Relaxed structures from a DFT study of these cases:
- MoCl5 adsorbed on a full inhibitor layer of (dimethylamino)trimethylsilane (bound by SiMe3(NMe2) + H* → SiC3H9* + C2H7N; 2.5 per nm²) on amorphous Si2N2O with 1.7 NH2, 3.4 OH and 3.4 NH per nm²
- the reaction N-H* + MoCl5 → N-MoCl4* + HCl at a full inhibitor layer of (dimethylamino)trimethylsilane (bound by SiMe3(NMe2) + H* → SiC3H9* + C2H7N; 2.5 per nm²) on amorphous Si2N2O with 1.7 NH2, 3.4 OH and 3.4 NH per nm²
- the reaction O-[C3H9Si]* + MoCl5 → O-MoCl4* + [C3H9Si]Cl at a full inhibitor layer of (dimethylamino)trimethylsilane (bound by SiMe3(NMe2) + H* → SiC3H9* + C2H7N; 2.5 per nm²) on amorphous Si2N2O with 1.7 NH2, 3.4 OH and 3.4 NH per nm²
- the reaction O-H* + MoCl5 → O-MoCl4* + HCl at a full inhibitor layer of (dimethylamino)trimethylsilane (bound by SiMe3(NMe2) + H* → SiC3H9* + C2H7N; 2.5 per nm²) on amorphous Si2N2O with 1.7 NH2, 3.4 OH and 3.4 NH per nm²
- MoCl5 adsorbed on a full inhibitor layer of (dimethylamino)trimethylsilane (bound by SiMe3(NMe2) + H* → SiC3H9* + C2H7N; 2.5 per nm²), less one molecule per cell, on amorphous Si2N2O with 1.7 NH2, 3.4 OH and 3.4 NH per nm²
- the reaction O-H* + MoCl5 → O-MoCl4* + HCl at a full inhibitor layer of (dimethylamino)trimethylsilane (bound by SiMe3(NMe2) + H* → SiC3H9* + C2H7N; 2.5 per nm²), less one molecule per cell, on amorphous Si2N2O with 1.7 NH2, 3.4 OH and 3.4 NH per nm²
- the reaction N-H* + MoCl5 → N-MoCl4* + HCl at a full inhibitor layer of (dimethylamino)trimethylsilane (bound by SiMe3(NMe2) + H* → SiC3H9* + C2H7N; 2.5 per nm²), less one molecule per cell, on amorphous Si2N2O with 1.7 NH2, 3.4 OH and 3.4 NH per nm²
- the reaction O-[C3H9Si]* + MoCl5 → O-MoCl4* + [C3H9Si]Cl at a full inhibitor layer of (dimethylamino)trimethylsilane (bound by SiMe3(NMe2) + H* → SiC3H9* + C2H7N; 2.5 per nm²), less one molecule per cell, on amorphous Si2N2O with 1.7 NH2, 3.4 OH and 3.4 NH per nm²

They can include metastable forms and reference structures, such as a clean host or a free molecule. Learned potentials proposed many of the starting structures, and made any amorphous part.

A slab (C6Cl5H40MoN38O18Si37, net moment 1 μB), relaxed in r2SCAN+rVV10 with the first 43 atoms held:
145
Lattice="10.922 0 0 0.0679 10.7905 0 0 0 30" pbc="T T F"
H 0.708 9.594 6
H 10.115 7.177 6.79
N 0.896 10.101 6.853
H 7.609 5.787 6.981
H 4.85 7.588 7.139
H 3.106 3.447 7.18
H 0.412 4.178 7.151
H 6.426 8.573 7.281
H 3.903 5.499 7.486
H 7.761 3.693 7.649
O 9.733 1.228 7.785
H 4.053 0.94 7.923
N 7.094 8.241 7.956
Si 10.594 10.637 7.956
N 2.712 3.195 8.079
Si 4.576 6.609 8.206
Si 7.427 6.565 8.23
Si 10.137 7.73 8.165
N 9.49 9.339 8.226
N 7.232 0.273 8.261
Si 1.631 9.395 8.302
H 3.095 9.39 8.338
N 7.762 3.069 8.437
Si 1.142 3.917 8.402
H 6.286 0.528 8.525
Si 8.35 1.501 8.583
N 0.922 7.84 8.628
Si 3.59 1.934 8.909
Si 7.85 9.495 8.861
N 6.018 6.035 9.082
N 8.939 6.819 9.06
N 0.775 10.541 9.269
N 3.588 7.161 9.469
O 0.424 2.97 9.571
N 1.164 5.246 9.554
Si 1.85 6.815 9.665
O 4.874 2.335 9.835
O 2.588 1.441 10.069
Si 8.107 3.356 10.133
N 8.503 1.684 10.305
N 9.365 4.446 10.44
Si 9.002 6.091 10.548
Si 0.161 4.258 10.594
Si 1.457 0.445 10.606
N 7.653 9.654 10.605
Si 6.161 5.463 10.73
N 6.679 3.825 10.958
Si 3.832 7.17 11.179
O 2.46 10.035 11.24
Si 7.761 0.534 11.25
Si 5.543 2.577 11.316
O 10.349 6.603 11.269
N 2.101 7.256 11.344
N 7.524 6.309 11.383
O 4.79 5.883 11.497
N 0.454 1.046 11.902
N 6.258 1.101 11.965
Si 1.809 8.793 12.043
O 4.388 8.374 12.112
N 0.136 9.117 12.057
N 0.462 4.01 12.325
Si 7.971 9.193 12.306
O 4.61 3.378 12.384
Si 10.439 7.639 12.525
N 8.798 10.719 12.525
Si 10.467 10.621 12.678
Si 0.879 2.411 12.897
Si 8.034 6.397 13.016
N 8.844 7.902 12.96
Si 5.94 0.124 13.426
N 2.495 2.217 13.377
N 6.638 9.278 13.39
Si 3.985 8.954 13.634
Si 3.717 3.348 13.728
N 9.027 5.131 13.707
Si 10.786 5.075 13.691
N 0.383 6.742 13.671
N 2.302 8.713 13.69
N 4.336 10.646 13.74
O 0.036 2.15 14.305
N 6.899 6.386 14.269
O 10.72 10.489 14.3
Si 3.287 1.075 14.435
O 3.234 4.713 14.445
O 6.676 0.929 14.666
O 6.826 3.643 14.654
Si 1.346 7.72 14.733
Si 6.441 8.024 14.678
N 4.443 2.324 14.92
Si 7.749 4.975 14.908
N 4.769 8.136 14.891
Si 6.099 2.324 15.243
N 0.587 4.599 15.177
Si 0.369 0.855 15.252
H 4.218 7.413 15.348
H 10.697 9.103 15.422
N 2.053 0.61 15.51
H 0.321 3.687 15.523
Si 2.17 5.088 15.663
N 2.322 6.777 15.749
O 0.419 8.506 15.831
O 7.362 8.322 15.985
H 2.347 10.765 16.266
N 8.38 4.86 16.501
H 9.384 5.011 16.529
H 7.114 9.081 16.524
O 10.538 0.956 16.655
H 2.33 7.143 16.692
N 6.571 2.368 16.966
H 7.379 3.012 17.098
Cl 5.382 5.671 17.053
O 2.392 4.541 17.182
H 7.946 5.456 17.195
Cl 5.285 10.376 17.397
H 9.283 9.067 17.474
H 10.89 6.48 17.583
H 8.115 10.384 17.652
H 5.464 4.899 18.118
H 1.208 9.433 18.131
C 8.997 9.919 18.095
Si 10.31 0.356 18.186
Cl 3.472 2 18.316
H 3.16 7.526 18.346
Mo 5.668 1.639 18.406
H 10.4 4.957 18.361
C 0.137 5.825 18.441
Si 1.914 5.277 18.615
C 0.975 10.266 18.801
H 1.789 0.108 18.895
H 8.958 2.314 18.885
H 10.673 2.593 19.14
C 2.967 6.754 19.092
H 8.712 9.544 19.08
C 9.885 1.843 19.221
H 10.76 6.372 19.339
H 3.941 6.43 19.462
Cl 5.953 3.651 19.67
H 0.768 9.84 19.787
H 2.452 7.242 19.926
H 1.527 3.194 19.986
C 2.037 4.15 20.091
Cl 6.601 0.604 20.192
H 9.761 1.595 20.277
H 3.073 3.953 20.368
H 1.566 4.681 20.925

A slab (C6Cl4H39MoN38O18Si37, net moment 1 μB), relaxed in r2SCAN+rVV10 with the first 43 atoms held:
143
Lattice="10.922 0 0 0.0679 10.7905 0 0 0 30" pbc="T T F"
H 0.708 9.594 6
H 10.115 7.177 6.79
N 0.896 10.101 6.853
H 7.609 5.787 6.981
H 4.85 7.588 7.139
H 3.106 3.447 7.18
H 0.412 4.178 7.151
H 6.426 8.573 7.281
H 3.903 5.499 7.486
H 7.761 3.693 7.649
O 9.733 1.228 7.785
H 4.053 0.94 7.923
N 7.094 8.241 7.956
Si 10.594 10.637 7.956
N 2.712 3.195 8.079
Si 4.576 6.609 8.206
Si 7.427 6.565 8.23
Si 10.137 7.73 8.165
N 9.49 9.339 8.226
N 7.232 0.273 8.261
Si 1.631 9.395 8.302
H 3.095 9.39 8.338
N 7.762 3.069 8.437
Si 1.142 3.917 8.402
H 6.286 0.528 8.525
Si 8.35 1.501 8.583
N 0.922 7.84 8.628
Si 3.59 1.934 8.909
Si 7.85 9.495 8.861
N 6.018 6.035 9.082
N 8.939 6.819 9.06
N 0.775 10.541 9.269
N 3.588 7.161 9.469
O 0.424 2.97 9.571
N 1.164 5.246 9.554
Si 1.85 6.815 9.665
O 4.874 2.335 9.835
O 2.588 1.441 10.069
Si 8.107 3.356 10.133
N 8.503 1.684 10.305
N 9.365 4.446 10.44
Si 9.002 6.091 10.548
Si 0.161 4.258 10.594
Si 1.454 0.449 10.605
N 7.653 9.656 10.61
Si 6.161 5.464 10.729
N 6.682 3.826 10.956
Si 3.833 7.174 11.178
O 2.455 10.036 11.234
Si 7.763 0.537 11.257
Si 5.549 2.576 11.311
O 10.346 6.608 11.269
N 2.101 7.259 11.342
N 7.527 6.306 11.385
O 4.794 5.89 11.498
N 0.451 1.048 11.906
N 6.269 1.112 11.983
Si 1.802 8.796 12.033
O 4.395 8.38 12.105
N 0.128 9.117 12.059
N 0.446 4.015 12.33
Si 7.968 9.195 12.314
O 4.605 3.39 12.351
Si 10.431 7.638 12.528
N 8.797 10.72 12.532
Si 10.466 10.623 12.682
Si 0.871 2.419 12.898
Si 8.026 6.391 13.022
N 8.836 7.899 12.969
N 2.49 2.232 13.365
N 6.644 9.29 13.411
Si 5.95 0.143 13.452
Si 3.984 8.969 13.62
Si 3.724 3.356 13.697
Si 10.779 5.076 13.712
N 0.383 6.741 13.667
N 2.301 8.726 13.676
N 4.339 10.657 13.727
N 9.017 5.144 13.752
O 0.038 2.155 14.312
N 6.86 6.385 14.25
O 10.718 10.495 14.307
Si 3.293 1.091 14.415
O 3.27 4.741 14.393
O 6.672 0.923 14.718
Si 1.355 7.722 14.712
Si 6.418 8.023 14.671
O 6.898 3.608 14.756
N 4.45 2.337 14.879
Si 7.713 5.014 14.947
N 4.752 8.149 14.887
N 0.632 4.597 15.174
Si 0.38 0.86 15.251
Si 6.088 2.31 15.317
H 4.202 7.41 15.319
H 10.732 9.125 15.393
N 2.066 0.611 15.494
H 0.35 3.708 15.559
Si 2.217 5.097 15.621
N 2.351 6.787 15.714
O 0.433 8.51 15.812
O 7.32 8.267 16.01
H 2.355 10.704 16.197
H 7.154 9.076 16.505
N 8.046 5.192 16.609
O 10.573 0.951 16.67
H 2.358 7.163 16.652
H 8.138 6.155 16.915
H 8.803 4.645 16.999
N 6.316 2.448 17.059
O 2.541 4.556 17.125
H 6.707 3.369 17.297
H 9.256 9.09 17.343
Cl 5.218 10.465 17.284
H 0.262 6.707 17.574
H 8.112 10.419 17.629
C 8.988 9.9 18.024
H 3.493 7.594 18.137
H 1.112 9.247 18.055
Si 10.341 0.286 18.173
Cl 3.224 1.954 18.445
Mo 5.414 1.649 18.519
H 10.69 5.268 18.476
Si 2.216 5.403 18.543
C 0.481 6.099 18.453
H 4.519 6.261 18.648
C 0.966 10.091 18.733
C 3.532 6.714 18.782
H 1.894 10.658 18.797
H 9.073 2.25 18.971
H 8.712 9.458 18.984
H 10.809 2.459 19.221
C 9.989 1.739 19.279
H 0.288 6.709 19.341
Cl 5.84 3.59 19.723
H 0.764 9.682 19.728
H 3.483 7.08 19.811
Cl 6.607 0.478 20.053
H 1.541 3.545 20.093
C 2.252 4.37 20.091
H 9.866 1.45 20.325
H 3.24 3.986 20.341
H 1.955 5.05 20.898

A slab (C6H40N38O18Si37), relaxed in r2SCAN+rVV10 with the first 43 atoms held:
139
Lattice="10.922 0 0 0.0679 10.7905 0 0 0 27.5" pbc="T T F"
H 0.708 9.594 6
H 10.115 7.177 6.79
N 0.896 10.101 6.853
H 7.609 5.787 6.981
H 4.85 7.588 7.139
H 3.106 3.447 7.18
H 0.412 4.178 7.151
H 6.426 8.573 7.28
H 3.903 5.499 7.486
H 7.761 3.693 7.649
O 9.733 1.228 7.785
H 4.053 0.94 7.923
N 7.094 8.241 7.956
Si 10.594 10.637 7.956
N 2.712 3.195 8.079
Si 4.576 6.609 8.206
Si 7.427 6.565 8.23
Si 10.137 7.73 8.165
N 9.49 9.339 8.226
N 7.232 0.273 8.261
Si 1.631 9.395 8.302
H 3.095 9.39 8.338
N 7.762 3.069 8.437
Si 1.142 3.917 8.402
H 6.286 0.528 8.525
Si 8.35 1.501 8.583
N 0.922 7.84 8.628
Si 3.59 1.934 8.909
Si 7.85 9.495 8.861
N 6.018 6.035 9.082
N 8.939 6.819 9.06
N 0.775 10.541 9.269
N 3.588 7.161 9.469
O 0.424 2.97 9.571
N 1.164 5.246 9.554
Si 1.85 6.815 9.665
O 4.874 2.335 9.835
O 2.588 1.441 10.069
Si 8.107 3.356 10.133
N 8.503 1.684 10.305
N 9.365 4.446 10.44
Si 9.002 6.091 10.548
Si 0.161 4.258 10.594
Si 1.46 0.44 10.608
N 7.65 9.661 10.608
Si 6.164 5.466 10.729
N 6.686 3.829 10.954
Si 3.833 7.17 11.185
Si 7.763 0.541 11.257
Si 5.557 2.576 11.297
O 10.341 6.604 11.284
N 2.102 7.251 11.347
O 2.455 10.031 11.262
N 7.523 6.311 11.393
O 4.797 5.888 11.498
N 0.445 1.04 11.894
N 6.267 1.118 11.976
O 4.389 8.364 12.137
Si 1.81 8.78 12.059
N 0.139 9.107 12.065
O 4.588 3.386 12.302
N 0.427 4.015 12.324
Si 7.962 9.204 12.308
Si 10.428 7.639 12.542
N 8.8 10.724 12.53
Si 10.468 10.613 12.676
Si 0.852 2.417 12.879
Si 8.011 6.411 13.035
N 8.831 7.913 12.968
N 2.469 2.238 13.345
Si 5.925 0.166 13.443
N 6.63 9.318 13.394
Si 3.711 3.365 13.641
N 8.986 5.147 13.744
Si 10.743 5.07 13.702
N 0.363 6.739 13.696
N 2.311 8.674 13.712
Si 3.989 8.964 13.653
N 4.316 10.664 13.738
O 3.219 4.793 14.218
O 10.93 2.136 14.281
N 6.889 6.45 14.31
O 10.725 10.458 14.301
Si 3.272 1.118 14.408
O 6.631 0.935 14.718
Si 6.454 8.097 14.693
N 4.43 2.371 14.848
O 6.809 3.683 14.815
Si 1.367 7.676 14.761
N 4.781 8.195 14.947
Si 7.708 5.034 14.976
N 0.601 4.565 15.145
Si 0.352 0.853 15.226
Si 6.066 2.332 15.358
H 4.258 7.44 15.384
N 2.041 0.625 15.49
H 0.308 3.684 15.537
Si 2.213 5.018 15.509
H 10.765 9.088 15.476
N 2.334 6.698 15.789
O 0.487 8.489 15.884
O 7.397 8.51 15.971
H 7.537 9.457 16.072
H 2.305 10.632 16.104
O 10.478 0.943 16.609
N 8.131 5.167 16.607
H 2.119 6.945 16.749
O 2.652 4.199 16.83
H 8.669 5.966 16.908
N 6.414 2.236 17.03
H 8.397 4.328 17.103
H 5.55 5.102 17.396
H 6.159 1.387 17.512
H 6.19 3.031 17.61
H 4.61 6.519 17.808
H 9.105 9.34 17.971
C 4.85 5.503 18.133
H 8.083 10.782 18.086
Si 10.386 0.61 18.221
H 1.196 9.593 18.228
Si 3.291 4.499 18.32
H 3.958 2.128 18.378
C 8.98 10.299 18.481
H 1.912 0.357 18.566
H 9.196 2.684 18.796
H 0.024 2.947 18.77
C 1.094 10.541 18.764
H 1.903 6.484 18.962
C 10.161 2.25 19.075
C 3.571 2.836 19.113
H 5.391 5.591 19.08
C 2.07 5.474 19.345
H 1.1 4.976 19.399
H 2.63 2.436 19.498
H 8.808 10.094 19.541
H 1.071 10.322 19.834
H 4.273 2.889 19.949
H 10.187 2.164 20.163
H 2.442 5.58 20.368

A slab (C3Cl4H31MoN38O18Si36, net moment 1 μB), relaxed in r2SCAN+rVV10 with the first 43 atoms held:
131
Lattice="10.922 0 0 0.0679 10.7905 0 0 0 30" pbc="T T F"
H 0.708 9.594 6
H 10.115 7.177 6.79
N 0.896 10.101 6.853
H 7.609 5.787 6.981
H 4.85 7.588 7.139
H 3.106 3.447 7.18
H 0.412 4.178 7.151
H 6.426 8.573 7.281
H 3.903 5.499 7.486
H 7.761 3.693 7.649
O 9.733 1.228 7.785
H 4.053 0.94 7.923
N 7.094 8.241 7.956
Si 10.594 10.637 7.956
N 2.712 3.195 8.079
Si 4.576 6.609 8.206
Si 7.427 6.565 8.23
Si 10.137 7.73 8.165
N 9.49 9.339 8.226
N 7.232 0.273 8.261
Si 1.631 9.395 8.302
H 3.095 9.39 8.338
N 7.762 3.069 8.437
Si 1.142 3.917 8.402
H 6.286 0.528 8.525
Si 8.35 1.501 8.583
N 0.922 7.84 8.628
Si 3.59 1.934 8.909
Si 7.85 9.495 8.861
N 6.018 6.035 9.082
N 8.939 6.819 9.06
N 0.775 10.541 9.269
N 3.588 7.161 9.469
O 0.424 2.97 9.571
N 1.164 5.246 9.554
Si 1.85 6.815 9.665
O 4.874 2.335 9.835
O 2.588 1.441 10.069
Si 8.107 3.356 10.133
N 8.503 1.684 10.305
N 9.365 4.446 10.44
Si 9.002 6.091 10.548
Si 0.161 4.258 10.594
Si 1.46 0.44 10.609
N 7.65 9.661 10.606
Si 6.165 5.467 10.73
N 6.686 3.83 10.953
Si 3.833 7.17 11.185
Si 7.761 0.541 11.255
Si 5.556 2.579 11.297
O 10.342 6.604 11.281
N 2.102 7.251 11.346
O 2.455 10.032 11.262
N 7.523 6.313 11.392
O 4.797 5.889 11.497
N 0.447 1.04 11.901
N 6.266 1.119 11.974
O 4.386 8.364 12.137
Si 1.811 8.78 12.06
N 0.139 9.107 12.06
O 4.586 3.388 12.301
N 0.423 4.011 12.327
Si 7.962 9.203 12.303
Si 10.43 7.638 12.54
N 8.798 10.724 12.528
Si 10.465 10.61 12.669
Si 0.853 2.417 12.889
Si 8.012 6.413 13.035
N 8.833 7.915 12.965
N 2.472 2.237 13.35
Si 5.927 0.167 13.439
N 6.63 9.319 13.386
Si 3.713 3.368 13.644
Si 10.741 5.07 13.706
N 8.985 5.151 13.747
N 0.365 6.738 13.692
N 2.308 8.678 13.713
Si 3.986 8.964 13.654
N 4.32 10.663 13.734
O 3.217 4.792 14.222
O 0.015 2.12 14.298
N 6.884 6.455 14.302
O 10.715 10.444 14.299
Si 3.286 1.12 14.405
O 6.636 0.934 14.715
Si 6.45 8.1 14.686
N 4.439 2.371 14.847
O 6.81 3.684 14.8
Si 1.367 7.673 14.763
N 4.779 8.197 14.946
Si 7.699 5.04 14.975
N 0.604 4.562 15.14
Si 0.384 0.82 15.207
Si 6.076 2.334 15.356
H 4.257 7.443 15.387
N 2.059 0.609 15.486
Si 2.214 5.017 15.519
H 10.732 9.048 15.5
H 0.274 3.727 15.597
N 2.34 6.699 15.787
O 0.483 8.474 15.889
O 7.396 8.543 15.955
H 7.582 9.488 15.973
H 2.327 10.643 16.131
O 10.542 0.837 16.642
N 8.099 5.193 16.605
H 2.135 6.954 16.748
O 2.645 4.2 16.84
H 8.609 6.007 16.916
N 6.445 2.243 17.02
H 8.34 4.369 17.135
H 5.518 5.098 17.385
H 6.277 1.375 17.506
H 6.209 3.023 17.616
H 4.605 6.516 17.85
C 4.839 5.489 18.146
Si 3.272 4.498 18.341
H 3.997 2.143 18.425
Cl 10.263 3.055 18.401
Mo 10.29 0.793 18.516
Cl 8.499 10.383 18.465
Cl 1.369 10.446 18.683
H 1.8 6.45 18.896
C 3.543 2.837 19.135
H 5.4 5.548 19.083
C 2.064 5.495 19.359
H 2.591 2.407 19.455
H 1.138 4.947 19.54
H 4.185 2.903 20.016
H 2.505 5.726 20.333
Cl 10.344 1.021 20.815
